Relaxed structures: R-3c Ga2O3(01-12) on Fm-3m LiBr(110)

3 cells of Ga2O3(01-12) on 4 of LiBr(110), with [01-1-1] along [001]; the film is strained by +2.9% and +2.3% in the plane and −2.4% along its normal. The learned potential PET-MAD placed the film on the substrate, for up to three pairs of terminations. DFT then relaxed up to 6 Å on each side of the interface, with the rest of the substrate held and the rest of the film rigid, and the same atoms of each slab alone.

The interface (40 Br, 60 Ga, 40 Li and 90 O atoms), relaxed in r2SCAN+rVV10:
230
Lattice="0 5.4416 0 -15.3912 0 0 0 0 50.4" pbc="T T F"
Br -13.459 5.436 7.199
Br -9.611 5.436 7.199
Br -5.763 5.436 7.199
Br -1.915 5.436 7.199
Li -13.464 2.721 7.573
Li -9.616 2.721 7.573
Li -5.769 2.721 7.573
Li -1.921 2.721 7.573
Li -15.38 0.007 8.971
Li -11.532 0.007 8.971
Li -7.684 0.007 8.971
Li -3.836 0.007 8.971
Br -15.388 2.724 9.198
Br -11.54 2.724 9.198
Br -7.692 2.724 9.198
Br -3.844 2.724 9.198
Br -13.468 5.437 11.082
Br -9.62 5.437 11.082
Br -5.772 5.437 11.082
Br -1.925 5.437 11.082
Li -13.466 2.723 11.169
Li -9.618 2.723 11.169
Li -5.771 2.723 11.169
Li -1.923 2.723 11.169
Li -11.543 0 12.992
Li -7.696 0 12.992
Li -3.848 0 12.992
Li 0 0 12.992
Br -11.543 2.721 12.992
Br -7.696 2.721 12.992
Br -3.848 2.721 12.992
Br 0 2.721 12.992
Br -13.467 0 14.916
Br -9.62 0 14.916
Br -5.772 0 14.916
Br -1.924 0 14.916
Li -13.467 2.721 14.916
Li -9.62 2.721 14.916
Li -5.772 2.721 14.916
Li -1.924 2.721 14.916
Li -11.543 0 16.84
Li -7.696 0 16.84
Li -3.848 0 16.84
Li 0 0 16.84
Br -11.543 2.721 16.84
Br -7.696 2.721 16.84
Br -3.848 2.721 16.84
Br 0 2.721 16.84
Br -13.467 0 18.764
Br -9.62 0 18.764
Br -5.772 0 18.764
Br -1.924 0 18.764
Li -13.467 2.721 18.764
Li -9.62 2.721 18.764
Li -5.772 2.721 18.764
Li -1.924 2.721 18.764
Li -15.2 0.001 20.698
Li -3.829 0.006 20.718
Br -15.249 2.719 20.658
Br -3.883 2.723 20.723
Li -7.756 0.001 20.754
Br -11.54 2.722 20.837
Br -7.819 2.722 20.752
Li -11.573 0.001 21.035
Br -1.737 0.001 22.23
Li -1.815 2.756 22.208
Li -5.899 2.747 22.378
Br -5.829 0.005 22.478
Li -13.478 2.736 22.662
Li -9.74 2.724 22.768
Br -13.527 0.001 22.882
Br -9.608 -0.001 22.923
Br -1.129 2.707 24.695
Br -11.768 2.683 24.775
Br -6.808 2.714 24.853
Br -3.36 0.045 24.96
Li -11.03 5.42 25.11
Li -0.735 5.396 25.087
Li -5.954 0.054 25.192
Li -3.643 2.896 25.454
O -10.497 4.939 26.877
O -0.234 4.955 26.898
O -14.615 2.202 27.044
O -9.509 2.177 27.016
O -4.428 2.274 27.006
O -5.488 4.971 26.994
Ga -11.171 3.043 27.235
Ga -3.756 0.373 27.339
Ga -6.132 3.103 27.336
Ga -0.887 3.058 27.313
Ga -14.02 0.413 27.442
Ga -8.901 0.396 27.441
O -12.307 1.559 27.917
O -2.061 1.576 27.899
O -12.87 4.341 27.867
O -7.794 4.319 27.917
O -2.609 4.291 27.91
O -7.209 1.578 27.965
Ga -11.365 0.046 28.689
Ga -6.218 0.098 28.723
Ga -1.113 0.063 28.685
Ga -8.769 2.843 28.697
Ga -3.618 2.826 28.707
Ga -13.835 2.87 28.686
O -4.422 0.8 29.121
O -10.578 3.545 29.08
O -5.427 3.536 29.128
O -0.273 3.547 29.105
O -14.737 0.753 29.168
O -9.611 0.77 29.168
O -13.121 2.644 30.433
O -8.009 2.645 30.444
O -2.857 2.641 30.446
O -1.875 5.352 30.449
O -12.143 5.35 30.45
O -7.006 5.363 30.456
Ga -13.915 0.641 30.842
Ga -8.785 0.647 30.845
Ga -3.642 0.642 30.833
Ga -11.345 3.375 30.819
Ga -6.221 3.368 30.829
Ga -1.077 3.374 30.821
O -10.345 1.898 31.558
O -5.21 1.892 31.551
O -0.077 1.896 31.559
O -14.924 4.606 31.566
O -9.795 4.607 31.56
O -4.66 4.613 31.557
Ga -11.353 0.407 32.256
Ga -6.223 0.407 32.256
Ga -1.092 0.407 32.256
Ga -13.909 3.129 32.254
Ga -8.778 3.129 32.254
Ga -3.648 3.129 32.254
O -13.135 1.16 32.601
O -8.005 1.16 32.601
O -2.875 1.16 32.601
O -12.125 3.883 32.601
O -6.995 3.883 32.601
O -1.865 3.883 32.601
O -10.571 0.242 34.002
O -5.441 0.242 34.002
O -0.31 0.242 34.002
O -14.69 2.961 34.002
O -9.56 2.961 34.002
O -4.43 2.961 34.002
Ga -13.917 0.996 34.348
Ga -8.787 0.996 34.348
Ga -3.657 0.996 34.348
Ga -11.344 3.715 34.349
Ga -6.213 3.715 34.349
Ga -1.083 3.715 34.349
O -12.353 2.228 35.075
O -7.222 2.228 35.075
O -2.092 2.228 35.075
O -12.909 4.948 35.075
O -7.779 4.948 35.075
O -2.648 4.948 35.075
Ga -11.344 0.739 35.799
Ga -6.213 0.739 35.799
Ga -1.083 0.739 35.799
Ga -13.918 3.459 35.801
Ga -8.788 3.459 35.801
Ga -3.657 3.459 35.801
O -14.691 1.493 36.146
O -9.56 1.493 36.146
O -4.43 1.493 36.146
O -10.57 4.212 36.146
O -5.44 4.212 36.146
O -0.309 4.212 36.146
O -12.125 0.572 37.547
O -6.995 0.572 37.547
O -1.864 0.572 37.547
O -13.136 3.294 37.547
O -8.006 3.294 37.547
O -2.875 3.294 37.547
Ga -13.909 1.326 37.894
Ga -8.778 1.326 37.894
Ga -3.648 1.326 37.894
Ga -11.352 4.048 37.893
Ga -6.222 4.048 37.893
Ga -1.091 4.048 37.893
O -10.344 2.558 38.62
O -5.214 2.558 38.62
O -0.083 2.558 38.62
O -14.918 5.28 38.62
O -9.788 5.28 38.62
O -4.657 5.28 38.62
Ga -11.341 1.076 39.336
Ga -6.211 1.076 39.336
Ga -1.081 1.076 39.336
Ga -13.92 3.797 39.335
Ga -8.79 3.797 39.335
Ga -3.659 3.797 39.335
O -13.115 1.815 39.719
O -7.985 1.815 39.719
O -2.854 1.815 39.719
O -12.145 4.536 39.719
O -7.015 4.536 39.719
O -1.884 4.536 39.719
O -10.518 0.918 41.028
O -5.388 0.918 41.028
O -0.258 0.918 41.028
O -14.738 3.637 41.03
O -9.607 3.637 41.03
O -4.477 3.637 41.03
Ga -13.838 1.651 41.491
Ga -8.708 1.651 41.491
Ga -3.578 1.651 41.491
Ga -11.42 4.37 41.491
Ga -6.29 4.37 41.491
Ga -1.159 4.37 41.491
O -12.951 0.093 42.271
O -7.821 0.093 42.271
O -2.691 0.093 42.271
O -12.306 2.812 42.269
O -7.176 2.812 42.269
O -2.045 2.812 42.269
Ga -11.117 1.393 42.788
Ga -5.987 1.393 42.788
Ga -0.857 1.393 42.788
Ga -14.14 4.115 42.788
Ga -9.009 4.115 42.788
Ga -3.879 4.115 42.788
O -14.652 2.3 43.217
O -9.522 2.3 43.217
O -4.391 2.3 43.217
O -10.605 5.021 43.217
O -5.474 5.021 43.217
O -0.344 5.021 43.217

The strained slab of R-3c Ga2O3(01-12) alone (60 Ga and 90 O atoms), relaxed in r2SCAN+rVV10:
150
Lattice="0 5.4416 0 -15.3912 0 0 0 0 30.24" pbc="T T F"
O -14.654 2.167 7.002
O -9.524 2.167 7.002
O -4.393 2.167 7.002
O -10.582 4.888 7.002
O -5.451 4.888 7.002
O -0.322 4.888 7.002
Ga -14.121 0.358 7.421
Ga -8.99 0.357 7.421
Ga -3.86 0.357 7.422
Ga -11.115 3.079 7.422
Ga -5.984 3.078 7.421
Ga -0.854 3.079 7.421
O -12.304 1.646 7.933
O -7.173 1.646 7.933
O -2.042 1.647 7.932
O -12.932 4.368 7.932
O -7.802 4.367 7.933
O -2.671 4.367 7.933
Ga -11.405 0.099 8.712
Ga -6.275 0.099 8.711
Ga -1.144 0.1 8.711
Ga -13.83 2.82 8.711
Ga -8.7 2.82 8.711
Ga -3.569 2.82 8.711
O -14.727 0.805 9.183
O -9.597 0.804 9.183
O -4.467 0.805 9.183
O -10.508 3.525 9.184
O -5.378 3.524 9.183
O -0.247 3.525 9.183
O -13.104 2.648 10.476
O -7.973 2.647 10.476
O -2.843 2.647 10.476
O -12.132 5.368 10.476
O -7.002 5.369 10.476
O -1.871 5.369 10.476
Ga -13.909 0.651 10.872
Ga -8.779 0.651 10.872
Ga -3.648 0.651 10.872
Ga -11.327 3.372 10.872
Ga -6.196 3.372 10.872
Ga -1.066 3.372 10.872
O -10.322 1.896 11.605
O -5.192 1.896 11.604
O -0.062 1.897 11.605
O -14.913 4.618 11.605
O -9.783 4.618 11.605
O -4.653 4.618 11.606
Ga -11.34 0.413 12.294
Ga -6.21 0.413 12.294
Ga -1.079 0.413 12.294
Ga -13.896 3.135 12.292
Ga -8.766 3.135 12.292
Ga -3.635 3.135 12.292
O -13.123 1.167 12.639
O -7.992 1.167 12.639
O -2.862 1.167 12.639
O -12.113 3.889 12.639
O -6.982 3.889 12.639
O -1.852 3.889 12.639
O -10.558 0.249 14.04
O -5.428 0.249 14.04
O -0.297 0.249 14.04
O -14.678 2.968 14.04
O -9.547 2.968 14.04
O -4.417 2.968 14.04
Ga -13.905 1.003 14.386
Ga -8.774 1.003 14.386
Ga -3.644 1.003 14.386
Ga -11.331 3.722 14.387
Ga -6.2 3.722 14.387
Ga -1.07 3.722 14.387
O -12.34 2.234 15.113
O -7.21 2.234 15.113
O -2.079 2.234 15.113
O -12.896 4.954 15.113
O -7.766 4.954 15.113
O -2.636 4.954 15.113
Ga -11.331 0.745 15.837
Ga -6.201 0.745 15.837
Ga -1.07 0.745 15.837
Ga -13.905 3.466 15.839
Ga -8.775 3.466 15.839
Ga -3.645 3.466 15.839
O -14.678 1.499 16.184
O -9.547 1.499 16.184
O -4.417 1.499 16.184
O -10.557 4.219 16.184
O -5.427 4.219 16.184
O -0.297 4.219 16.184
O -12.112 0.578 17.585
O -6.982 0.578 17.585
O -1.852 0.578 17.585
O -13.123 3.301 17.585
O -7.993 3.301 17.585
O -2.863 3.301 17.585
Ga -13.896 1.332 17.932
Ga -8.766 1.332 17.932
Ga -3.635 1.332 17.932
Ga -11.339 4.054 17.931
Ga -6.209 4.054 17.931
Ga -1.079 4.054 17.931
O -10.331 2.564 18.658
O -5.201 2.564 18.658
O -0.071 2.564 18.658
O -14.905 5.286 18.658
O -9.775 5.286 18.658
O -4.644 5.286 18.658
Ga -11.329 1.082 19.374
Ga -6.198 1.082 19.374
Ga -1.068 1.082 19.374
Ga -13.907 3.804 19.373
Ga -8.777 3.804 19.373
Ga -3.647 3.804 19.373
O -13.102 1.822 19.757
O -7.972 1.822 19.757
O -2.842 1.822 19.757
O -12.132 4.543 19.757
O -7.002 4.543 19.757
O -1.871 4.543 19.757
O -10.506 0.924 21.066
O -5.375 0.924 21.066
O -0.245 0.924 21.066
O -14.725 3.643 21.068
O -9.594 3.643 21.068
O -4.464 3.643 21.068
Ga -13.826 1.657 21.529
Ga -8.695 1.657 21.529
Ga -3.565 1.657 21.529
Ga -11.407 4.377 21.529
Ga -6.277 4.377 21.529
Ga -1.147 4.377 21.529
O -12.939 0.099 22.309
O -7.808 0.099 22.309
O -2.678 0.099 22.309
O -12.293 2.818 22.307
O -7.163 2.818 22.307
O -2.033 2.818 22.307
Ga -11.105 1.399 22.826
Ga -5.974 1.399 22.826
Ga -0.844 1.399 22.826
Ga -14.127 4.121 22.826
Ga -8.997 4.121 22.826
Ga -3.866 4.121 22.826
O -14.639 2.307 23.255
O -9.509 2.307 23.255
O -4.379 2.307 23.255
O -10.592 5.028 23.255
O -5.462 5.028 23.255
O -0.332 5.028 23.255
